Relaxed structures from a DFT study of Mo(N(CH3)2) adsorbed on Mo/Si-terminated tetragonal MoSi2(110)

They can include metastable forms and reference structures, such as a clean host or a free molecule. Learned potentials proposed many of the starting structures, and made any amorphous part.

A slab (C2H6Mo29NSi56), relaxed in rev-vdW-DF2 with the first 42 atoms held:
94
Lattice="12.0174 0 0 -6.0044 10.4182 0 0 0 25" pbc="T T F"
Si 10.746 0.245 6
Mo 8.155 0.744 6
Si 5.564 1.243 6
Si 3.021 1.733 6
Mo 0.43 2.232 6
Si 9.857 2.732 6
Si 7.314 3.222 6
Mo 4.723 3.721 6
Si 2.132 4.22 6
Si -0.411 4.71 6
Mo -3.002 5.209 6
Si 6.424 5.708 6
Si 3.881 6.198 6
Mo 1.29 6.697 6
Si -1.301 7.197 6
Si -3.844 7.686 6
Mo 5.583 8.186 6
Si 2.992 8.685 6
Si 0.449 9.175 6
Mo -2.142 9.674 6
Si -4.733 10.173 6
Mo 0 0 8.274
Si 9.426 0.499 8.274
Si 6.884 0.989 8.274
Mo 4.293 1.488 8.274
Si 1.702 1.988 8.274
Si -0.841 2.477 8.274
Mo 8.585 2.977 8.274
Si 5.994 3.476 8.274
Si 3.451 3.966 8.274
Mo 0.86 4.465 8.274
Si -1.731 4.964 8.274
Si 7.744 5.454 8.274
Mo 5.153 5.953 8.274
Si 2.562 6.452 8.274
Si 0.019 6.942 8.274
Mo -2.572 7.441 8.274
Si 6.854 7.941 8.274
Si 4.312 8.431 8.274
Mo 1.721 8.93 8.274
Si -0.871 9.429 8.274
Si -3.413 9.919 8.274
Mo 8.155 0.737 10.537
Mo 0.428 2.232 10.521
Mo 4.713 3.71 10.536
Mo -3.003 5.218 10.519
Mo 1.291 6.684 10.5
Mo 5.589 8.203 10.499
Mo -2.14 9.689 10.529
Si 10.745 0.25 10.569
Si 5.574 1.243 10.62
Si 3.027 1.733 10.586
Si 9.853 2.733 10.575
Si 7.316 3.221 10.577
Si 2.13 4.214 10.564
Si -0.42 4.706 10.566
Si 6.434 5.732 10.568
Si 3.874 6.21 10.551
Si -1.298 7.186 10.557
Si -3.842 7.699 10.561
Si 3.002 8.677 10.556
Si 0.456 9.159 10.553
Si -4.725 10.176 10.57
Mo 0.013 0.013 12.715
Mo 0.851 4.443 12.711
Mo 5.133 6.03 12.7
Mo -2.562 7.442 12.704
Mo 1.745 8.868 12.704
Si 1.703 1.96 12.819
Si -0.84 2.483 12.843
Mo 8.533 2.95 12.766
Si 5.923 3.714 12.756
Si 3.414 4.01 12.833
Si -1.769 4.934 12.839
Si 2.53 6.412 12.821
Si 0.046 6.912 12.813
Si 6.843 7.958 12.808
Si 4.347 8.477 12.806
Si -0.887 9.363 12.775
Si 9.448 0.484 12.855
Si 6.94 0.781 12.885
Mo 4.355 1.467 12.866
Si 7.797 5.495 12.9
Si -3.369 9.928 12.859
Mo 6.635 2.446 14.519
N 4.831 1.394 15.068
H -0.387 9.846 15.259
H 4.088 3.346 15.515
C 4.963 0.126 15.799
C 4.084 2.329 15.936
H -2.028 10.061 15.935
H 3.028 2.013 16.027
H 5.399 0.3 16.802
H 4.513 2.355 16.958

A slab (C2H6Mo29NSi56), relaxed in rev-vdW-DF2 with the first 42 atoms held:
94
Lattice="12.0174 0 0 -6.0044 10.4182 0 0 0 25" pbc="T T F"
Si 10.746 0.245 6
Mo 8.155 0.744 6
Si 5.564 1.243 6
Si 3.021 1.733 6
Mo 0.43 2.232 6
Si 9.857 2.732 6
Si 7.314 3.222 6
Mo 4.723 3.721 6
Si 2.132 4.22 6
Si -0.411 4.71 6
Mo -3.002 5.209 6
Si 6.424 5.708 6
Si 3.881 6.198 6
Mo 1.29 6.697 6
Si -1.301 7.197 6
Si -3.844 7.686 6
Mo 5.583 8.186 6
Si 2.992 8.685 6
Si 0.449 9.175 6
Mo -2.142 9.674 6
Si -4.733 10.173 6
Mo 0 0 8.274
Si 9.426 0.499 8.274
Si 6.884 0.989 8.274
Mo 4.293 1.488 8.274
Si 1.702 1.988 8.274
Si -0.841 2.477 8.274
Mo 8.585 2.977 8.274
Si 5.994 3.476 8.274
Si 3.451 3.966 8.274
Mo 0.86 4.465 8.274
Si -1.731 4.964 8.274
Si 7.744 5.454 8.274
Mo 5.153 5.953 8.274
Si 2.562 6.452 8.274
Si 0.019 6.942 8.274
Mo -2.572 7.441 8.274
Si 6.854 7.941 8.274
Si 4.312 8.431 8.274
Mo 1.721 8.93 8.274
Si -0.871 9.429 8.274
Si -3.413 9.919 8.274
Mo 8.147 0.747 10.514
Mo 0.438 2.234 10.533
Si 9.842 2.744 10.549
Mo 4.724 3.725 10.516
Si 2.147 4.225 10.519
Mo 1.296 6.716 10.512
Mo 5.582 8.173 10.508
Mo -2.149 9.685 10.507
Si 10.743 0.217 10.565
Si 5.554 1.248 10.562
Si 3.007 1.741 10.581
Si 7.311 3.221 10.582
Si -0.421 4.719 10.604
Mo -2.994 5.207 10.553
Si 6.429 5.705 10.573
Si 3.873 6.202 10.583
Si -1.298 7.204 10.566
Si -3.842 7.691 10.56
Si 2.991 8.683 10.563
Si 0.438 9.19 10.554
Si -4.733 10.17 10.574
Mo 4.279 1.513 12.717
Si -1.001 2.194 12.679
Mo 8.601 2.95 12.746
Mo 5.15 5.945 12.719
Mo -2.58 7.473 12.714
Mo 1.692 8.942 12.697
Mo 6.025 10.367 12.735
Si 6.872 1.016 12.81
Si 5.97 3.485 12.82
Si 3.454 3.98 12.814
Mo 0.856 4.506 12.764
Si 0.029 6.995 12.819
Si 6.839 7.905 12.794
Si 4.326 8.41 12.814
Si -0.913 9.452 12.809
Si -3.401 9.96 12.822
Si 9.334 0.434 12.864
Si 7.766 5.452 12.874
Si 2.516 6.486 12.879
Si 1.634 2.041 12.959
Si -1.773 5.074 13.015
Mo -0.43 3.608 14.557
H 0.561 6.231 15.963
N -0.731 4.592 16.236
H -1.087 6.658 16.526
C -0.267 5.917 16.611
H 9.834 3.144 16.749
C -1.82 4.13 17.085
H -2.671 4.836 17.059
H 0.08 5.921 17.661
H -1.484 4.033 18.134

A slab (C2H6Mo29NSi56), relaxed in rev-vdW-DF2 with the first 42 atoms held:
94
Lattice="12.0174 0 0 -6.0044 10.4182 0 0 0 25" pbc="T T F"
Si 10.746 0.245 6
Mo 8.155 0.744 6
Si 5.564 1.243 6
Si 3.021 1.733 6
Mo 0.43 2.232 6
Si 9.857 2.732 6
Si 7.314 3.222 6
Mo 4.723 3.721 6
Si 2.132 4.22 6
Si -0.411 4.71 6
Mo -3.002 5.209 6
Si 6.424 5.708 6
Si 3.881 6.198 6
Mo 1.29 6.697 6
Si -1.301 7.197 6
Si -3.844 7.686 6
Mo 5.583 8.186 6
Si 2.992 8.685 6
Si 0.449 9.175 6
Mo -2.142 9.674 6
Si -4.733 10.173 6
Mo 0 0 8.274
Si 9.426 0.499 8.274
Si 6.884 0.989 8.274
Mo 4.293 1.488 8.274
Si 1.702 1.988 8.274
Si -0.841 2.477 8.274
Mo 8.585 2.977 8.274
Si 5.994 3.476 8.274
Si 3.451 3.966 8.274
Mo 0.86 4.465 8.274
Si -1.731 4.964 8.274
Si 7.744 5.454 8.274
Mo 5.153 5.953 8.274
Si 2.562 6.452 8.274
Si 0.019 6.942 8.274
Mo -2.572 7.441 8.274
Si 6.854 7.941 8.274
Si 4.312 8.431 8.274
Mo 1.721 8.93 8.274
Si -0.871 9.429 8.274
Si -3.413 9.919 8.274
Si 3.009 1.743 10.516
Mo 0.431 2.231 10.514
Mo 4.724 3.743 10.511
Mo -3.001 5.205 10.503
Mo 1.295 6.694 10.514
Mo 5.587 8.191 10.514
Si 0.471 9.18 10.547
Mo -2.147 9.679 10.53
Si 10.746 0.247 10.58
Mo 8.15 0.745 10.558
Si 5.576 1.249 10.607
Si 9.856 2.733 10.566
Si 7.309 3.227 10.567
Si 2.145 4.221 10.578
Si -0.409 4.699 10.561
Si 6.432 5.721 10.555
Si 3.883 6.207 10.56
Si -1.304 7.171 10.561
Si -3.842 7.69 10.573
Si 2.997 8.684 10.583
Si -4.721 10.171 10.58
Mo 0.022 0 12.72
Mo 8.596 3.001 12.713
Mo 0.868 4.444 12.711
Mo 5.164 5.975 12.705
Mo -2.587 7.409 12.729
Mo 1.702 8.911 12.747
Si -0.817 9.119 12.673
Mo 4.306 1.526 12.765
Si 1.699 1.983 12.811
Si -0.811 2.469 12.823
Si 5.988 3.535 12.824
Si -1.743 4.963 12.804
Si 7.756 5.446 12.798
Si 2.568 6.46 12.813
Si 6.86 7.968 12.826
Si 4.344 8.432 12.818
Si 9.421 0.512 12.884
Si 3.494 3.981 12.865
Si 0.086 6.852 12.856
Si 6.971 1.07 13.028
Si -3.336 9.941 12.957
Mo 5.163 0.215 14.559
H 5.169 3.014 15.973
N 5.772 1.017 16.252
C 5.808 2.418 16.637
H 6.843 2.812 16.582
H 0.583 9.557 16.776
C 6.598 0.187 17.118
H 7.648 0.537 17.119
H 5.457 2.541 17.678
H 6.224 0.215 18.158

A slab (C2H6Mo29NSi56), relaxed in rev-vdW-DF2 with the first 42 atoms held:
94
Lattice="12.0174 0 0 -6.0044 10.4182 0 0 0 25" pbc="T T F"
Si 10.746 0.245 6
Mo 8.155 0.744 6
Si 5.564 1.243 6
Si 3.021 1.733 6
Mo 0.43 2.232 6
Si 9.857 2.732 6
Si 7.314 3.222 6
Mo 4.723 3.721 6
Si 2.132 4.22 6
Si -0.411 4.71 6
Mo -3.002 5.209 6
Si 6.424 5.708 6
Si 3.881 6.198 6
Mo 1.29 6.697 6
Si -1.301 7.197 6
Si -3.844 7.686 6
Mo 5.583 8.186 6
Si 2.992 8.685 6
Si 0.449 9.175 6
Mo -2.142 9.674 6
Si -4.733 10.173 6
Mo 0 0 8.274
Si 9.426 0.499 8.274
Si 6.884 0.989 8.274
Mo 4.293 1.488 8.274
Si 1.702 1.988 8.274
Si -0.841 2.477 8.274
Mo 8.585 2.977 8.274
Si 5.994 3.476 8.274
Si 3.451 3.966 8.274
Mo 0.86 4.465 8.274
Si -1.731 4.964 8.274
Si 7.744 5.454 8.274
Mo 5.153 5.953 8.274
Si 2.562 6.452 8.274
Si 0.019 6.942 8.274
Mo -2.572 7.441 8.274
Si 6.854 7.941 8.274
Si 4.312 8.431 8.274
Mo 1.721 8.93 8.274
Si -0.871 9.429 8.274
Si -3.413 9.919 8.274
Mo 8.156 0.756 10.508
Mo 0.424 2.214 10.512
Si -0.427 4.704 10.518
Mo 9.014 5.205 10.516
Si 3.896 6.186 10.549
Mo 1.282 6.696 10.533
Mo 5.591 8.183 10.515
Mo -2.135 9.663 10.507
Si 10.747 0.246 10.563
Si 5.562 1.239 10.56
Si 3.019 1.726 10.566
Si 9.865 2.728 10.583
Si 7.309 3.224 10.573
Mo 4.715 3.723 10.553
Si 2.141 4.21 10.605
Si 6.427 5.709 10.582
Si -1.286 7.189 10.581
Si -3.834 7.682 10.563
Si 2.995 8.713 10.565
Si 0.449 9.177 10.574
Si -4.721 10.158 10.553
Mo 4.3 1.457 12.714
Mo 8.587 2.984 12.719
Mo 5.136 5.98 12.746
Si 2.722 6.736 12.678
Mo -2.558 7.417 12.716
Mo 1.709 8.981 12.735
Mo -5.976 10.406 12.697
Si 9.412 0.519 12.815
Si 6.898 1.025 12.794
Si 1.691 1.935 12.819
Mo 0.864 4.423 12.763
Si -1.734 4.95 12.814
Si 7.767 5.445 12.82
Si 6.866 7.913 12.81
Si -0.883 9.388 12.823
Si -3.371 9.896 12.809
Si -0.796 2.444 12.878
Si 5.971 3.478 12.873
Si 4.404 8.496 12.864
Si 3.493 3.857 13.018
Si 0.086 6.889 12.959
Mo 2.146 5.324 14.558
H 1.128 2.714 15.973
N 2.411 4.359 16.254
H 2.754 2.302 16.605
C 1.932 3.044 16.643
H 3.85 5.816 16.775
H 4.325 4.132 17.14
C 3.474 4.84 17.124
H 1.547 3.065 17.68
H 3.108 4.962 18.16

A slab (C2H6Mo29NSi56), relaxed in rev-vdW-DF2 with the first 42 atoms held:
94
Lattice="12.0174 0 0 -6.0044 10.4182 0 0 0 25" pbc="T T F"
Si 10.746 0.245 6
Mo 8.155 0.744 6
Si 5.564 1.243 6
Si 3.021 1.733 6
Mo 0.43 2.232 6
Si 9.857 2.732 6
Si 7.314 3.222 6
Mo 4.723 3.721 6
Si 2.132 4.22 6
Si -0.411 4.71 6
Mo -3.002 5.209 6
Si 6.424 5.708 6
Si 3.881 6.198 6
Mo 1.29 6.697 6
Si -1.301 7.197 6
Si -3.844 7.686 6
Mo 5.583 8.186 6
Si 2.992 8.685 6
Si 0.449 9.175 6
Mo -2.142 9.674 6
Si -4.733 10.173 6
Mo 0 0 8.274
Si 9.426 0.499 8.274
Si 6.884 0.989 8.274
Mo 4.293 1.488 8.274
Si 1.702 1.988 8.274
Si -0.841 2.477 8.274
Mo 8.585 2.977 8.274
Si 5.994 3.476 8.274
Si 3.451 3.966 8.274
Mo 0.86 4.465 8.274
Si -1.731 4.964 8.274
Si 7.744 5.454 8.274
Mo 5.153 5.953 8.274
Si 2.562 6.452 8.274
Si 0.019 6.942 8.274
Mo -2.572 7.441 8.274
Si 6.854 7.941 8.274
Si 4.312 8.431 8.274
Mo 1.721 8.93 8.274
Si -0.871 9.429 8.274
Si -3.413 9.919 8.274
Mo 8.16 0.734 10.505
Mo 0.43 2.244 10.508
Mo 4.715 3.701 10.505
Mo -3.003 5.21 10.544
Si 3.867 6.186 10.52
Mo 1.292 6.695 10.518
Mo 5.576 8.182 10.54
Mo -2.137 9.673 10.514
Si 10.743 0.248 10.569
Si 5.572 1.231 10.555
Si 3.02 1.735 10.562
Si 9.854 2.728 10.562
Si 7.31 3.219 10.567
Si 2.14 4.216 10.581
Si -0.414 4.713 10.569
Si 6.439 5.696 10.606
Si -1.299 7.198 10.58
Si -3.835 7.673 10.571
Si 3.002 8.679 10.577
Si 0.457 9.171 10.564
Si -4.73 10.195 10.567
Mo -0.013 0.059 12.725
Mo 4.313 1.483 12.702
Mo 8.586 2.943 12.716
Mo 0.865 4.473 12.719
Mo 5.164 5.93 12.747
Mo -2.578 7.473 12.75
Si 6.973 8.188 12.746
Mo 1.732 8.915 12.719
Si 9.407 0.474 12.82
Si 6.921 0.971 12.803
Si 1.679 2.01 12.813
Si -0.826 2.512 12.8
Si 5.979 3.444 12.819
Si -1.74 4.967 12.848
Si 2.56 6.442 12.829
Si 0.048 6.94 12.822
Si -0.866 9.409 12.807
Si -3.334 9.976 12.846
Si 3.503 3.947 12.863
Si 4.357 8.388 12.908
Si 7.825 5.342 13.064
Mo 6.469 6.8 14.597
H 4.063 8.441 16.059
N 5.49 6.926 16.29
H 6.756 5.277 16.648
H 3.407 6.893 16.669
C 4.274 7.583 16.711
C 5.882 5.792 17.105
H 5.073 5.04 17.192
H 4.364 7.949 17.752
H 6.194 6.103 18.12
